Relaxed surfaces of GeTe2Sc3 (Immm)

Miller indices refer to the conventional cell with roughly a = 4.0 Å, b = 12.2 Å, c = 5.7 Å. A slab's termination, or an adsorbate's site, needn't be the most stable one. Unless it was free, the lattice is the bulk crystal's, which may come from another functional.

A (001) slab (5 Ge, 15 Sc and 10 Te atoms), relaxed in r2SCAN+rVV10:
30
Lattice="4.0422 0 0 0 12.3556 0 0 0 26.3293" pbc="T T F"
Te 0 4.081 7.222
Te 0 8.275 7.222
Ge 0 0 7.482
Sc 2.021 1.789 7.546
Sc 2.021 10.566 7.546
Sc 2.021 6.178 7.789
Te 2.021 2.152 10.319
Sc 0 4.386 10.26
Sc 0 7.97 10.26
Te 2.021 10.203 10.319
Sc 0 0 10.375
Ge 2.021 6.178 10.394
Ge 0 0 13.165
Sc 2.021 1.786 13.165
Te 0 4.047 13.165
Sc 2.021 6.178 13.165
Te 0 8.309 13.165
Sc 2.021 10.57 13.165
Ge 2.021 6.178 15.936
Sc 0 0 15.954
Te 2.021 2.152 16.011
Te 2.021 10.203 16.011
Sc 0 4.386 16.07
Sc 0 7.97 16.07
Sc 2.021 6.178 18.541
Ge 0 0 18.847
Sc 2.021 1.789 18.783
Sc 2.021 10.566 18.783
Te 0 4.081 19.107
Te 0 8.275 19.107

A (010) slab (3 Ge, 9 Sc and 6 Te atoms), relaxed in r2SCAN+rVV10:
18
Lattice="4.0422 0 0 0 5.7147 0 0 0 31.5411" pbc="T T F"
Te 0 0 7.356
Sc 0 2.857 7.985
Sc 2.021 0 9.51
Ge 2.021 2.857 9.63
Sc 0 2.857 11.42
Te 0 0 11.717
Te 2.021 2.857 13.644
Sc 2.021 0 13.983
Ge 0 0 15.771
Sc 0 2.857 15.771
Sc 2.021 0 17.558
Te 2.021 2.857 17.897
Te 0 0 19.824
Sc 0 2.857 20.121
Ge 2.021 2.857 21.911
Sc 2.021 0 22.031
Sc 0 2.857 23.556
Te 0 0 24.185

A (150) slab (5 Ge, 15 Sc and 10 Te atoms), relaxed in r2SCAN+rVV10:
30
Lattice="5.7147 0 0 -2.8573 11.8443 0 0 0 24.8814" pbc="T T F"
Te 2.857 7.701 7.259
Sc 0 7.94 7.879
Ge 0 10.509 8.238
Sc 2.857 10.396 8.41
Te 0 1.427 8.811
Sc 2.857 1.129 9.141
Te 2.857 4.083 9.435
Sc 0 4.185 9.941
Sc 2.857 6.918 10.139
Ge 0 6.874 10.297
Sc 0 9.556 10.8
Te 2.857 9.752 11.169
Te 2.857 0.571 11.883
Sc 0 0.82 11.929
Ge 0 3.449 12.441
Sc 2.857 3.449 12.441
Sc 0 6.077 12.952
Te 2.857 6.326 12.999
Te 0 8.99 13.712
Sc 2.857 9.186 14.081
Ge 0 0.024 14.584
Sc 0 11.824 14.742
Sc 0 2.713 14.94
Te 2.857 2.815 15.446
Sc 2.857 5.768 15.741
Te 0 5.471 16.07
Sc 0 8.346 16.471
Ge 2.857 8.233 16.644
Sc 2.857 10.802 17.003
Te 0 11.041 17.623

A (130) slab (5 Ge, 15 Sc and 10 Te atoms), relaxed in r2SCAN+rVV10:
30
Lattice="5.7147 0 0 -2.8573 8.6562 0 0 0 26.8401" pbc="T T F"
Te 0 8.571 7.403
Te 2.857 5.766 7.476
Ge 0 2.839 7.621
Sc 2.857 2.834 7.816
Sc 0 5.462 7.76
Sc 0 0.16 7.924
Sc 0 2.665 10.355
Sc 2.857 0.013 10.458
Te 0 5.716 10.548
Ge 2.857 8.645 10.537
Te 2.857 2.956 10.652
Sc 2.857 5.973 10.675
Sc 2.857 8.506 13.205
Te 0 2.88 13.389
Sc 0 5.825 13.42
Ge 2.857 5.825 13.42
Te 2.857 0.113 13.451
Sc 2.857 3.144 13.635
Te 0 0.037 16.188
Sc 2.857 5.677 16.165
Ge 2.857 3.004 16.303
Te 0 5.934 16.292
Sc 0 2.98 16.382
Sc 2.857 0.328 16.485
Sc 2.857 2.833 18.916
Sc 0 0.16 19.024
Sc 0 6.188 19.08
Ge 2.857 0.154 19.219
Te 0 3.079 19.438
Te 2.857 5.883 19.364
